Relaxed point defects in CaZnO2 (Pnma)

Each is one defect in a periodic cell, named by the atoms that it adds and removes. Nearby atoms may have rearranged, and its site needn't be the most stable one. Unless it was free, the lattice is the bulk crystal's, which may come from another functional.

One O vacancy (Ca24O47Zn24, charge +2), relaxed in r2SCAN:
95
Lattice="-5.5784 -9.5508 0 5.5784 -9.5508 0 -5.5784 0 10.7088" pbc="T T T"
O -1.456 -16.708 0.194
O -1.411 -13.495 0.217
O 4.123 -10.355 0.195
O -1.408 -4.017 0.216
O -1.34 -10.302 0.276
O -1.341 -7.208 0.277
Zn -2.344 -8.757 0.955
Zn 3.387 -8.756 1.145
Zn -2.086 -15.088 1.179
Zn 3.492 -11.977 1.177
Zn -2.097 -11.906 1.194
Zn -2.094 -5.604 1.195
Ca 0.748 -10.436 1.423
Ca 0.748 -7.075 1.424
Ca 0.68 -13.533 1.521
Ca -4.95 -10.372 1.528
Ca -4.949 -7.135 1.527
Ca 0.681 -3.972 1.523
O -3.42 -15.122 2.616
O -3.443 -11.952 2.62
O 2.16 -11.938 2.615
O -3.282 -8.752 2.641
O -3.443 -5.556 2.62
O -0.644 -15.101 2.732
O -0.631 -11.816 2.746
O -6.279 -8.752 2.704
O 1.87 -8.755 2.68
O -0.628 -5.691 2.746
O -0.644 -2.406 2.734
Ca -2.123 -13.528 3.839
Ca -2.123 -3.982 3.839
Ca -2.13 -0.82 3.85
Ca -2.129 -16.686 3.854
Ca -2.231 -10.426 3.879
Ca -2.23 -7.079 3.881
Zn -4.942 -11.961 4.212
Zn 0.692 -11.93 4.174
Zn -4.996 -8.756 4.216
Zn 0.698 -5.584 4.172
Zn -4.939 -5.547 4.207
Zn 0.762 -8.756 4.337
O -4.227 -10.335 5.145
O -4.231 -7.174 5.147
O -4.208 -13.54 5.151
O 1.44 -10.388 5.204
O -1.088 -8.756 5.229
O 1.436 -7.124 5.207
O -4.208 -3.971 5.151
O -6.908 -11.941 5.547
O -6.902 -8.756 5.548
O -1.331 -15.116 5.552
O -1.376 -11.931 5.55
O -1.38 -5.575 5.555
Zn -6.269 -13.544 6.545
Zn -0.69 -13.512 6.547
Zn -0.662 -10.354 6.502
Zn -0.658 -7.155 6.497
Zn -6.278 -10.359 6.563
Zn -6.272 -7.152 6.557
Ca -3.421 -18.304 6.915
Ca -3.451 -15.105 6.868
Ca -3.472 -11.947 6.873
Ca -3.548 -8.755 6.892
Ca -3.471 -5.558 6.874
Ca -3.453 -2.405 6.868
O -4.953 -16.728 7.978
O -4.945 -13.537 7.984
O -4.937 -10.339 7.997
O -2.141 -10.303 8.001
O 0.625 -10.33 7.978
O -4.936 -7.168 7.996
O -2.142 -7.204 8.001
O -4.945 -3.969 7.985
O -2.151 -13.519 8.087
O -7.72 -10.349 8.115
O -7.718 -7.159 8.116
O -2.151 -3.987 8.088
Ca -6.265 -15.113 9.186
Ca -6.247 -11.945 9.202
Ca -0.686 -11.946 9.185
Ca -6.23 -8.753 9.212
Ca -0.7 -8.753 9.174
Ca -6.248 -5.563 9.2
Zn -3.539 -16.675 9.471
Zn -3.483 -13.549 9.519
Zn -9.119 -10.382 9.471
Zn -3.43 -10.36 9.493
Zn -3.429 -7.152 9.495
Zn -3.482 -3.956 9.519
O -4.164 -15.133 10.518
O -4.119 -11.941 10.488
O -9.68 -8.753 10.527
O -4.027 -8.756 10.538
O -4.121 -5.566 10.487
O -4.163 -2.372 10.519

One O vacancy (Ca24O47Zn24, charge +1, atomic moments summing to 0.5 μB), loosely relaxed in r2SCAN:
95
Lattice="-5.5784 -9.5508 0 5.5784 -9.5508 0 -5.5784 0 10.7088" pbc="T T T"
O -1.419 -16.711 0.199
O -1.418 -13.514 0.201
O 4.161 -10.347 0.197
O -1.421 -3.995 0.204
O -1.354 -10.323 0.251
O -1.355 -7.19 0.253
Zn -2.286 -8.759 0.994
Zn -2.086 -15.106 1.181
Zn -2.096 -11.925 1.19
Zn 3.49 -11.95 1.181
Zn 3.444 -8.755 1.153
Zn -2.094 -5.589 1.192
Ca 0.682 -13.529 1.524
Ca -4.915 -10.364 1.537
Ca 0.737 -10.401 1.467
Ca -4.915 -7.144 1.538
Ca 0.737 -7.108 1.467
Ca 0.68 -3.977 1.525
O -3.418 -15.122 2.618
O -3.432 -11.946 2.626
O 2.159 -11.936 2.618
O -3.284 -8.753 2.639
O 2.083 -8.753 2.61
O -3.433 -5.561 2.627
O -0.639 -15.113 2.727
O -0.633 -11.89 2.728
O -6.202 -8.754 2.718
O -0.633 -5.619 2.73
O -0.638 -2.393 2.728
Ca -2.132 -16.714 3.832
Ca -2.121 -13.532 3.835
Ca -2.121 -3.975 3.834
Ca -2.133 -0.794 3.832
Ca -2.184 -10.406 3.878
Ca -2.186 -7.102 3.88
Zn -4.932 -11.955 4.205
Zn 0.68 -11.911 4.174
Zn -4.96 -8.76 4.225
Zn 0.61 -8.758 4.191
Zn -4.933 -5.552 4.2
Zn 0.688 -5.599 4.169
O -4.224 -7.164 5.149
O -4.217 -13.545 5.152
O -4.215 -10.347 5.151
O 1.389 -10.34 5.167
O 1.384 -7.17 5.168
O -4.218 -3.964 5.151
O -1.346 -15.12 5.546
O -6.919 -11.938 5.541
O -6.904 -8.756 5.541
O -1.297 -8.753 5.467
O -1.368 -11.936 5.556
O -1.373 -5.57 5.558
Zn -6.266 -13.536 6.541
Zn -0.69 -13.52 6.544
Zn -0.688 -10.348 6.535
Zn -6.274 -7.156 6.55
Zn -0.687 -7.158 6.533
Zn -6.277 -10.357 6.552
Ca -3.457 -18.304 6.863
Ca -3.463 -15.115 6.863
Ca -3.47 -11.944 6.877
Ca -3.485 -8.753 6.875
Ca -3.471 -5.562 6.876
Ca -3.463 -2.393 6.861
O -4.951 -16.721 7.984
O -4.944 -13.533 7.985
O -4.94 -10.342 7.983
O 0.629 -10.337 7.984
O -4.941 -7.165 7.983
O -4.945 -3.972 7.985
O -2.154 -13.529 8.08
O -7.729 -10.346 8.091
O -2.15 -10.33 8.056
O -7.73 -7.163 8.093
O -2.15 -7.176 8.057
O -2.154 -3.976 8.078
Ca -6.261 -15.114 9.19
Ca -6.25 -11.939 9.195
Ca -0.683 -11.944 9.191
Ca -6.237 -8.753 9.193
Ca -0.691 -8.753 9.186
Ca -6.251 -5.569 9.196
Zn -3.474 -13.543 9.523
Zn -9.099 -10.376 9.477
Zn -3.463 -10.351 9.508
Zn -3.462 -7.155 9.509
Zn -9.099 -7.138 9.479
Zn -3.473 -3.966 9.521
O -4.149 -15.131 10.516
O -4.131 -11.94 10.498
O -9.66 -8.757 10.531
O -4.099 -8.753 10.513
O -4.134 -5.566 10.499
O -4.148 -2.379 10.517

One Ca vacancy (Ca23O48Zn24, charge -2), relaxed in r2SCAN:
95
Lattice="-5.5784 -9.5508 0 5.5784 -9.5508 0 -5.5784 0 10.7088" pbc="T T T"
O -1.389 -13.532 0.21
O -1.417 -10.352 0.193
O -1.418 -7.158 0.195
O -1.387 -3.979 0.208
O -1.328 -16.724 0.261
O 4.251 -10.339 0.259
Zn -2.107 -15.136 1.149
Zn 3.47 -11.926 1.145
Zn -2.093 -11.94 1.171
Zn -2.065 -8.757 1.186
Zn 3.553 -8.757 1.21
Zn -2.09 -5.568 1.172
Ca 0.691 -13.514 1.506
Ca 0.706 -10.336 1.495
Ca 0.705 -7.173 1.496
Ca 0.691 -3.992 1.507
Ca -4.872 -10.345 1.56
Ca -4.872 -7.165 1.562
O -3.404 -15.122 2.613
O -3.401 -11.955 2.617
O 2.175 -11.939 2.612
O -3.383 -8.755 2.644
O 2.192 -8.755 2.595
O -3.399 -5.554 2.616
O -0.624 -15.085 2.713
O -0.619 -11.919 2.735
O -0.598 -8.756 2.685
O -0.62 -5.59 2.734
O -0.628 -2.423 2.711
O -6.159 -8.756 2.774
Ca -2.081 -16.714 3.834
Ca -2.109 -13.53 3.835
Ca -2.109 -3.98 3.835
Ca -2.084 -0.795 3.834
Ca -2.12 -10.34 3.866
Ca -2.118 -7.17 3.867
Zn -4.917 -12.005 4.163
Zn 0.702 -11.896 4.174
Zn 0.653 -8.755 4.221
Zn 0.703 -5.611 4.17
Zn -4.902 -5.499 4.157
Zn -4.852 -8.757 4.291
O -4.203 -13.562 5.141
O -4.288 -10.432 5.102
O 1.476 -10.349 5.114
O 1.474 -7.159 5.113
O -4.294 -7.078 5.103
O -4.2 -3.945 5.142
O -1.125 -8.754 5.444
O -6.938 -11.956 5.549
O -1.362 -15.103 5.55
O -1.374 -11.904 5.556
O -6.922 -8.753 5.557
O -1.378 -5.601 5.56
Zn -6.305 -13.551 6.549
Zn -0.735 -13.507 6.549
Zn -6.176 -10.333 6.486
Zn -6.161 -7.172 6.478
Zn -0.841 -10.288 6.627
Zn -0.828 -7.217 6.62
Ca -3.479 -18.304 6.845
Ca -3.482 -15.12 6.851
Ca -3.492 -11.807 6.86
Ca -3.488 -5.702 6.859
Ca -3.485 -2.389 6.853
O -4.964 -16.725 7.969
O -4.973 -13.544 7.976
O -5.041 -10.459 8.038
O 0.611 -10.332 7.968
O -5.037 -7.052 8.038
O -4.976 -3.966 7.973
O -2.187 -13.527 8.068
O -7.775 -10.343 8.069
O -7.774 -7.166 8.071
O -2.185 -3.982 8.066
O -2.114 -10.433 8.178
O -2.107 -7.074 8.174
Ca -6.287 -8.753 9.13
Ca -6.258 -15.121 9.215
Ca -6.325 -11.95 9.182
Ca -0.68 -11.939 9.212
Ca -0.721 -8.754 9.219
Ca -6.324 -5.561 9.182
Zn -3.586 -10.272 9.393
Zn -3.58 -7.229 9.392
Zn -3.532 -13.493 9.476
Zn -9.095 -10.336 9.505
Zn -9.093 -7.169 9.507
Zn -3.532 -4.01 9.474
O -4.125 -15.106 10.507
O -4.116 -11.917 10.511
O -9.726 -8.754 10.531
O -4.19 -8.75 10.484
O -4.115 -5.587 10.511
O -4.125 -2.399 10.505

One interstitial O atom (Ca24O49Zn24, charge -2), loosely relaxed in r2SCAN:
97
Lattice="-5.5784 -9.5508 0 5.5784 -9.5508 0 -5.5784 0 10.7088" pbc="T T T"
O -1.88 -13.653 0.11
O -1.882 -10.224 0.11
O -1.457 -16.722 0.217
O 0.147 -11.937 0.241
O -1.457 -7.155 0.216
O 4.402 -10.229 0.307
O -1.177 -4.097 0.307
Zn -1.764 -11.938 1.147
Zn -1.956 -2.388 1.142
Zn -2.106 -15.181 1.239
Zn 3.58 -8.772 1.25
Zn -2.106 -8.695 1.239
Zn -1.998 -5.554 1.25
Ca -4.767 -10.351 1.49
Ca -4.886 -7.152 1.516
Ca 0.692 -7.175 1.517
Ca 0.811 -3.975 1.49
Ca 0.775 -13.529 1.573
Ca 0.775 -10.346 1.572
O -3.304 -11.938 2.599
O 2.254 -11.937 2.619
O 2.215 -8.733 2.643
O -3.363 -5.593 2.642
O -3.395 -15.156 2.681
O -0.603 -15.102 2.721
O -0.603 -8.775 2.722
O -3.395 -8.721 2.682
O -0.548 -2.387 2.741
O -6.163 -8.715 2.785
O -0.585 -5.611 2.785
O -0.595 -11.937 2.895
Ca -2.038 -3.973 3.84
Ca -2.037 -0.801 3.841
Ca -2.078 -16.721 3.869
Ca -2.068 -13.516 3.852
Ca -2.068 -10.361 3.854
Ca -2.078 -7.156 3.869
Zn -4.777 -11.938 4.132
Zn 0.808 -11.939 4.186
Zn -4.833 -8.751 4.181
Zn 0.713 -8.759 4.175
Zn -4.865 -5.566 4.175
Zn 0.745 -5.574 4.181
O 1.426 -10.338 5.137
O -4.152 -3.988 5.137
O -4.183 -13.528 5.16
O -4.183 -10.349 5.161
O 1.394 -7.177 5.155
O -4.185 -7.149 5.155
O -1.344 -15.14 5.53
O -1.344 -8.738 5.531
O -6.962 -11.938 5.553
O -1.426 -11.939 5.633
O -6.962 -8.745 5.567
O -1.383 -5.58 5.566
Zn -6.36 -10.344 6.55
Zn -6.36 -13.533 6.55
Zn -0.791 -13.546 6.595
Zn -0.791 -10.331 6.594
Zn -6.342 -7.164 6.575
Zn -0.764 -7.162 6.574
Ca -3.541 -18.311 6.877
Ca -3.532 -15.138 6.863
Ca -3.506 -11.938 6.915
Ca -3.532 -8.738 6.863
Ca -3.541 -5.565 6.877
Ca -3.567 -2.387 6.899
O -5.009 -16.677 7.976
O -2.22 -13.652 8.028
O -5.028 -13.517 7.979
O -5.028 -10.36 7.979
O -7.831 -10.326 8.017
O 0.577 -10.322 7.974
O -2.22 -10.224 8.028
O -5.009 -7.199 7.977
O -5.001 -4.004 7.974
O -2.252 -4 8.016
O -7.8 -7.182 8.088
O -2.222 -7.144 8.088
Ca -6.476 -11.938 9.093
Ca -6.363 -15.104 9.226
Ca -6.363 -8.773 9.226
Ca -0.712 -8.754 9.232
Ca -6.291 -5.571 9.231
Ca -0.826 -11.939 9.26
Zn -3.629 -13.555 9.473
Zn -3.629 -10.321 9.473
Zn -3.543 -7.2 9.525
Zn -9.121 -7.125 9.526
Zn -9.127 -10.328 9.575
Zn -3.547 -3.997 9.575
O -2.996 -11.938 10.161
O -4.327 -2.387 10.439
O -4.258 -15.093 10.5
O -4.258 -8.782 10.499
O -9.841 -8.657 10.496
O -4.262 -5.668 10.496

One interstitial O atom (Ca24O49Zn24, charge -1, atomic moments summing to 0.9 μB), loosely relaxed in r2SCAN:
97
Lattice="-5.5784 -9.5508 0 5.5784 -9.5508 0 -5.5784 0 10.7088" pbc="T T T"
O -1.76 -13.594 0.145
O 0.313 -11.938 0.134
O -1.761 -10.282 0.145
O -1.447 -16.714 0.213
O -1.447 -7.162 0.213
O 4.347 -10.258 0.271
O -1.231 -4.067 0.271
Zn -2.114 -15.168 1.224
Zn -1.936 -11.938 1.197
Zn 3.554 -8.767 1.232
Zn -2.114 -8.709 1.224
Zn -2.025 -5.558 1.232
Zn -1.962 -2.387 1.183
Ca -4.818 -10.35 1.505
Ca -4.894 -7.16 1.519
Ca 0.685 -7.165 1.519
Ca 0.761 -3.975 1.506
Ca 0.751 -13.557 1.581
Ca 0.751 -10.32 1.581
O -3.367 -11.938 2.632
O 2.208 -11.938 2.639
O 2.195 -8.734 2.639
O -3.383 -5.592 2.639
O -3.408 -15.142 2.668
O -0.618 -15.113 2.728
O -0.618 -8.764 2.728
O -3.408 -8.734 2.668
O -0.624 -11.938 2.798
O -6.182 -8.736 2.767
O -0.603 -5.59 2.767
O -0.59 -2.388 2.75
Ca -2.094 -16.72 3.862
Ca -2.089 -13.523 3.853
Ca -2.089 -10.353 3.853
Ca -2.094 -7.156 3.862
Ca -2.08 -3.977 3.851
Ca -2.079 -0.798 3.851
Zn -4.823 -11.938 4.156
Zn 0.747 -11.938 4.171
Zn -4.855 -8.758 4.176
Zn 0.693 -8.746 4.183
Zn -4.885 -5.579 4.183
Zn 0.723 -5.568 4.176
O 1.377 -10.339 5.143
O -4.202 -3.986 5.143
O -4.2 -13.528 5.167
O -4.2 -10.348 5.166
O -4.204 -7.16 5.159
O 1.375 -7.165 5.159
O -1.362 -15.132 5.543
O -1.362 -8.744 5.543
O -6.965 -11.938 5.569
O -1.394 -11.938 5.59
O -6.967 -8.747 5.564
O -1.388 -5.578 5.564
Zn -6.318 -13.543 6.537
Zn -6.318 -10.334 6.537
Zn -0.748 -13.539 6.573
Zn -0.749 -10.338 6.572
Zn -6.326 -7.164 6.565
Zn -0.748 -7.161 6.565
Ca -3.529 -18.308 6.879
Ca -3.503 -15.137 6.857
Ca -3.492 -11.938 6.894
Ca -3.504 -8.739 6.857
Ca -3.529 -5.568 6.879
Ca -3.552 -2.387 6.887
O -4.992 -16.683 7.979
O -2.194 -13.598 8.044
O -5.001 -13.52 7.984
O -5.001 -10.356 7.984
O -7.808 -10.318 8.028
O -2.194 -10.278 8.043
O 0.589 -10.337 7.988
O -4.992 -7.193 7.978
O -4.99 -3.988 7.988
O -2.23 -4.008 8.028
O -7.78 -7.171 8.09
O -2.202 -7.155 8.09
Ca -6.464 -11.938 9.039
Ca -6.329 -15.112 9.218
Ca -6.329 -8.764 9.218
Ca -0.69 -8.753 9.223
Ca -6.269 -5.573 9.223
Ca -0.784 -11.938 9.253
Zn -3.564 -13.604 9.457
Zn -3.564 -10.273 9.457
Zn -3.523 -7.184 9.527
Zn -9.101 -7.141 9.526
Zn -9.082 -10.333 9.579
Zn -3.503 -3.992 9.579
O -3.225 -11.938 10.333
O -4.232 -15.107 10.507
O -4.232 -8.769 10.507
O -9.796 -8.69 10.506
O -4.218 -5.635 10.506
O -4.277 -2.387 10.462

One interstitial Ca atom (Ca25O48Zn24, charge +2), loosely relaxed in r2SCAN:
97
Lattice="-5.5784 -9.5508 0 5.5784 -9.5508 0 -5.5784 0 10.7088" pbc="T T T"
O -1.318 -16.756 0.192
O -1.314 -10.282 0.193
O 4.179 -10.321 0.206
O -1.399 -7.166 0.207
O -1.424 -3.969 0.243
Zn -2.557 -11.58 0.727
Zn 3.025 -5.9 0.731
Zn 3.478 -8.76 1.188
Zn -2.097 -8.727 1.193
Zn -1.955 -5.6 1.231
Zn -1.962 -2.337 1.225
Ca 1.151 -13.521 1.541
Ca 0.703 -10.355 1.53
Ca -4.878 -7.131 1.529
Ca -4.954 -10.267 1.559
Ca 0.628 -7.216 1.559
Ca 0.682 -3.966 1.555
Ca -1.563 -13.512 2.062
O -3.247 -15.027 2.516
O -3.249 -12.003 2.512
O -3.409 -8.771 2.624
O 2.171 -8.712 2.623
O 2.305 -11.918 2.654
O -0.622 -8.753 2.746
O -6.201 -8.728 2.745
O -3.271 -5.569 2.655
O -0.529 -5.565 2.736
O -0.531 -2.367 2.737
O -0.428 -15.146 2.814
O -0.43 -11.881 2.819
Ca -2.054 -16.651 3.787
Ca -2.054 -10.384 3.789
Ca -2.104 -7.213 3.86
Ca -2.022 -3.966 3.876
Ca -2.104 -0.724 3.857
Zn 0.829 -11.934 4.217
Zn 0.717 -8.755 4.175
Zn -4.869 -8.734 4.178
Zn -4.746 -5.553 4.214
Zn -5.057 -11.84 4.336
Zn 0.519 -5.639 4.337
Ca -2.426 -13.521 4.404
O -4.144 -10.337 5.138
O 1.432 -7.146 5.136
O 1.426 -10.321 5.161
O -4.159 -7.166 5.163
O -4.121 -3.968 5.191
O -4.408 -13.516 5.251
O -6.881 -11.885 5.537
O -1.301 -5.599 5.538
O -1.438 -15.096 5.648
O -1.437 -11.951 5.649
O -1.356 -8.76 5.554
O -6.933 -8.727 5.551
Zn -6.281 -13.515 6.563
Zn -0.686 -13.526 6.614
Zn -6.33 -10.287 6.587
Zn -0.771 -10.339 6.555
Zn -6.338 -7.154 6.552
Zn -0.75 -7.2 6.587
Ca -3.494 -18.277 6.83
Ca -3.494 -8.759 6.832
Ca -3.468 -5.567 6.86
Ca -3.47 -2.367 6.861
Ca -3.524 -15.15 6.978
Ca -3.525 -11.89 6.978
O 0.573 -10.335 7.944
O -5.002 -7.153 7.948
O -4.979 -16.723 7.989
O -4.96 -13.518 8.028
O -4.98 -10.315 7.99
O -4.954 -3.969 8.018
O -2.169 -3.967 7.97
O -2.178 -13.52 8.106
O -7.777 -10.334 8.091
O -2.201 -10.322 8.114
O -7.777 -7.166 8.115
O -2.197 -7.152 8.09
Ca -6.257 -15.116 9.168
Ca -6.258 -11.923 9.169
Ca -0.731 -11.924 9.197
Ca -6.308 -8.744 9.193
Ca -0.73 -8.743 9.192
Ca -6.31 -5.565 9.199
Zn -9.221 -10.236 9.382
Zn -3.636 -7.247 9.385
Zn -3.498 -3.972 9.443
Zn -3.502 -13.519 9.523
Zn -3.512 -10.331 9.554
Zn -9.086 -7.156 9.557
O -4.23 -2.325 10.45
O -4.168 -15.104 10.515
O -4.165 -11.934 10.517
O -9.728 -8.75 10.529
O -4.145 -8.736 10.53
O -4.231 -5.612 10.454
O -7.31 -13.523 10.667

One interstitial Zn atom (Ca24O48Zn25, charge +2), loosely relaxed in r2SCAN:
97
Lattice="-5.5784 -9.5508 0 5.5784 -9.5508 0 -5.5784 0 10.7088" pbc="T T T"
O -1.589 -13.504 0.118
O -1.374 -16.725 0.199
O -1.319 -10.274 0.187
O 4.174 -10.316 0.213
O -1.398 -7.167 0.201
O -1.416 -3.978 0.242
Zn -2.525 -11.606 0.734
Zn -2.41 -15.315 0.971
Zn -2.085 -8.726 1.2
Zn 3.444 -8.739 1.175
Zn -2.016 -5.606 1.214
Zn -1.96 -2.351 1.223
Ca 1.091 -13.508 1.494
Ca -4.976 -10.251 1.534
Ca 0.717 -10.339 1.505
Ca -4.923 -7.102 1.518
Ca 0.636 -7.201 1.553
Ca 0.697 -3.987 1.583
Zn -1.465 -13.291 2.031
O -3.141 -12.153 2.509
O -3.388 -15.123 2.649
O -3.421 -8.804 2.612
O 2.156 -8.738 2.638
O -3.366 -5.594 2.649
O -0.596 -14.917 2.703
O 2.31 -11.938 2.654
O -0.634 -8.764 2.741
O -6.212 -8.684 2.742
O -0.612 -5.578 2.737
O -0.5 -2.354 2.74
O -0.412 -11.888 2.752
Ca -2.103 -16.696 3.833
Ca -2.066 -10.412 3.794
Ca -2.138 -7.211 3.858
Ca -2.057 -4.003 3.878
Ca -2.115 -0.739 3.855
Zn 0.804 -11.954 4.21
Zn -4.869 -8.759 4.169
Zn 0.68 -8.77 4.188
Zn -4.882 -5.516 4.171
Ca -2.405 -13.599 4.281
Zn 0.566 -5.651 4.264
Zn -5.096 -11.879 4.388
O -4.144 -10.355 5.121
O -4.249 -7.14 5.133
O -4.395 -13.547 5.249
O 1.403 -10.344 5.16
O 1.392 -7.172 5.165
O -4.156 -3.982 5.187
O -1.367 -8.776 5.547
O -1.339 -5.603 5.548
O -1.386 -15.127 5.609
O -1.421 -11.974 5.601
O -6.893 -11.917 5.552
O -6.945 -8.748 5.563
Zn -0.756 -10.364 6.542
Zn -6.275 -7.168 6.543
Zn -6.278 -13.556 6.576
Zn -0.684 -13.536 6.596
Zn -6.343 -10.305 6.6
Zn -0.723 -7.202 6.56
Ca -3.489 -18.29 6.838
Ca -3.488 -8.761 6.838
Ca -3.507 -11.909 6.947
Ca -3.467 -5.576 6.856
Ca -3.472 -2.385 6.875
Ca -3.515 -15.16 6.965
O -4.972 -16.722 7.995
O -4.955 -13.53 8.031
O -4.969 -10.325 7.976
O 0.581 -10.345 7.951
O -4.964 -7.149 7.978
O -4.95 -3.976 8.016
O -2.166 -13.534 8.092
O -7.772 -10.345 8.098
O -2.189 -10.337 8.095
O -7.753 -7.173 8.101
O -2.177 -7.165 8.076
O -2.157 -3.977 8.052
Ca -6.263 -15.124 9.198
Ca -6.235 -11.927 9.181
Ca -0.726 -11.932 9.197
Ca -6.279 -8.74 9.195
Ca -0.727 -8.742 9.187
Ca -6.286 -5.571 9.206
Zn -9.207 -10.236 9.396
Zn -3.558 -7.199 9.447
Zn -3.488 -13.527 9.513
Zn -3.495 -10.327 9.536
Zn -9.068 -7.169 9.542
Zn -3.51 -3.991 9.468
O -4.134 -15.118 10.511
O -4.136 -11.928 10.498
O -9.756 -8.74 10.523
O -4.12 -8.736 10.528
O -4.127 -5.585 10.522
O -4.204 -2.337 10.464

O in place of one Ca atom (Ca23O49Zn24, charge -2), loosely relaxed in r2SCAN:
96
Lattice="-5.5784 -9.5508 0 5.5784 -9.5508 0 -5.5784 0 10.7088" pbc="T T T"
O -1.404 -13.544 0.222
O -1.437 -10.373 0.186
O -1.448 -7.163 0.176
O -1.435 -3.972 0.196
O -1.323 -16.719 0.321
O 4.225 -10.327 0.261
Zn 3.442 -11.916 1.138
Zn -2.106 -15.14 1.187
Zn -2.124 -11.95 1.154
Zn -2.098 -8.77 1.156
Zn 3.549 -8.756 1.239
Zn -2.121 -5.575 1.152
Ca 0.679 -13.516 1.518
Ca -4.892 -10.352 1.543
Ca 0.674 -10.357 1.476
Ca 0.663 -7.18 1.536
Ca 0.663 -3.997 1.493
Ca -4.886 -7.175 1.569
O -3.422 -15.14 2.637
O -3.422 -11.972 2.605
O 2.16 -11.951 2.609
O -3.401 -8.771 2.648
O -0.619 -8.767 2.622
O 2.172 -8.759 2.624
O -3.411 -5.571 2.621
O -0.638 -15.089 2.73
O -0.633 -11.934 2.736
O -0.64 -5.596 2.713
O -0.639 -2.43 2.704
O -6.176 -8.767 2.786
Ca -2.118 -13.533 3.842
Ca -2.116 -10.371 3.837
Ca -2.121 -7.195 3.849
Ca -2.116 -3.989 3.828
Ca -2.08 -0.819 3.836
Ca -2.098 -16.725 3.853
Zn -4.918 -12.025 4.149
Zn 0.692 -11.906 4.176
Zn 0.675 -8.841 4.16
Zn 0.684 -5.577 4.159
Zn -4.903 -5.495 4.152
Zn -4.834 -8.775 4.26
O -4.188 -13.565 5.143
O -4.319 -10.446 5.107
O 1.518 -10.387 5.109
O -4.345 -7.09 5.09
O -4.206 -3.96 5.147
O 1.36 -7.171 5.158
O -1.06 -8.858 5.294
O -6.933 -11.967 5.547
O -1.326 -5.584 5.512
O -1.394 -15.116 5.555
O -1.384 -11.931 5.557
O -6.963 -8.765 5.565
Zn -6.127 -10.335 6.432
Zn -6.14 -7.188 6.433
Zn -0.501 -7.228 6.355
Zn -0.714 -13.525 6.542
Zn -6.304 -13.553 6.556
Zn -0.914 -10.272 6.626
Ca -3.464 -18.351 6.845
Ca -3.426 -5.804 6.844
Ca -3.488 -2.418 6.845
Ca -3.461 -15.112 6.868
Ca -3.503 -11.839 6.858
O -2.198 -7.772 7.312
O -5.003 -16.69 8.004
O -4.96 -13.524 7.977
O -5.069 -10.458 8.03
O 0.569 -10.317 7.951
O -5.073 -7.06 8.029
O -4.979 -3.974 7.982
O -2.189 -13.55 8.067
O -7.812 -10.372 8.079
O -7.805 -7.188 8.064
O -2.179 -4.012 8.067
O -2.145 -10.524 8.195
O -2.206 -6.944 8.557
Ca -6.35 -8.783 9.107
Ca -6.352 -11.944 9.173
Ca -0.685 -11.949 9.21
Ca -0.798 -8.739 9.171
Ca -6.369 -5.564 9.165
Ca -6.169 -15.068 9.265
Zn -3.621 -10.28 9.38
Zn -3.503 -13.476 9.502
Zn -9.156 -10.344 9.483
Zn -9.112 -7.184 9.507
Zn -3.823 -7.211 9.527
Zn -3.548 -4.037 9.46
O -4.112 -15.103 10.522
O -4.146 -11.922 10.516
O -9.736 -8.762 10.536
O -4.266 -8.798 10.512
O -4.209 -5.562 10.55
O -4.142 -2.413 10.495

O in place of one Ca atom (Ca23O49Zn24, charge -4), loosely relaxed in r2SCAN:
96
Lattice="-5.5784 -9.5508 0 5.5784 -9.5508 0 -5.5784 0 10.7088" pbc="T T T"
O -1.375 -13.502 0.224
O -1.379 -10.357 0.235
O -1.369 -3.975 0.234
O -1.317 -16.705 0.272
O 4.263 -10.34 0.278
O -1.378 -7.161 0.25
Zn -2.104 -5.552 1.137
Zn -2.059 -15.108 1.171
Zn -2.066 -11.925 1.238
Zn 3.524 -11.916 1.183
Zn -2.018 -8.775 1.199
Zn 3.655 -8.742 1.278
Ca 0.691 -13.479 1.471
Ca 0.736 -10.325 1.514
Ca 0.773 -7.16 1.503
Ca 0.736 -3.977 1.505
Ca -4.826 -10.309 1.622
Ca -4.854 -7.176 1.596
O -3.368 -15.08 2.598
O 2.204 -11.973 2.582
O 2.236 -8.764 2.594
O -3.34 -8.722 2.617
O -3.369 -5.553 2.635
O -0.62 -15.001 2.657
O -3.37 -11.888 2.678
O -0.537 -8.742 2.75
O -0.549 -5.523 2.699
O -0.599 -2.419 2.702
O -0.584 -11.892 2.78
O -6.112 -8.752 2.766
Ca -1.938 -7.104 3.688
Ca -1.893 -16.683 3.925
Ca -2.128 -13.474 3.886
Ca -2.058 -3.962 3.855
Ca -1.961 -0.771 3.876
Zn -4.876 -5.352 4.041
Zn 0.791 -11.893 4.145
Ca -2.068 -10.162 4.074
Zn -4.911 -12.02 4.16
Zn 0.893 -8.782 4.186
Zn 0.772 -5.616 4.159
Zn -4.483 -8.634 4.534
O -5.142 -6.926 5.02
O -3.972 -16.658 5.054
O -4.428 -10.466 5.147
O 1.686 -10.49 5.079
O -4.154 -3.963 5.139
O -4.246 -13.547 5.16
O -2.767 -8.122 5.426
O -1.357 -5.62 5.532
O -1.633 -14.976 5.632
O -6.923 -12.003 5.577
O -1.471 -11.91 5.613
O -0.305 -8.945 5.749
O -7.127 -8.81 5.664
Zn -6.198 -10.318 6.48
Zn -1.145 -7.424 6.534
Zn -6.443 -7.15 6.546
Zn -6.35 -13.611 6.558
Zn -0.821 -13.529 6.608
Ca -3.586 -6.089 6.636
Zn -0.84 -10.442 6.747
Ca -3.668 -18.36 6.817
Ca -3.599 -15.144 6.86
Ca -3.561 -11.822 6.887
Ca -3.466 -2.46 6.856
O -5.053 -16.713 8.03
O -5.025 -13.542 8.002
O -5.138 -7.1 8.037
O -5.048 -3.977 7.992
O -2.246 -13.52 8.137
O -5.092 -10.468 8.062
O 0.599 -10.454 8.092
O -7.818 -10.384 8.122
O -7.851 -7.162 8.115
O -2.21 -4.022 8.086
O -2.15 -10.467 8.227
O -2.177 -7.111 8.223
Ca -6.361 -8.779 9.128
Ca -6.339 -15.144 9.19
Ca -6.384 -11.96 9.193
Ca -0.763 -8.764 9.229
Ca -6.37 -5.578 9.194
Ca -0.712 -11.969 9.28
Zn -3.643 -10.265 9.4
Zn -3.677 -7.23 9.385
Zn -3.597 -4.058 9.425
Zn -3.647 -16.732 9.481
Zn -3.604 -13.489 9.491
Zn -9.144 -10.38 9.531
O -4.166 -11.907 10.512
O -9.743 -8.769 10.548
O -4.248 -8.754 10.495
O -4.169 -5.599 10.504
O -4.102 -15.102 10.556
O -4.104 -2.448 10.554
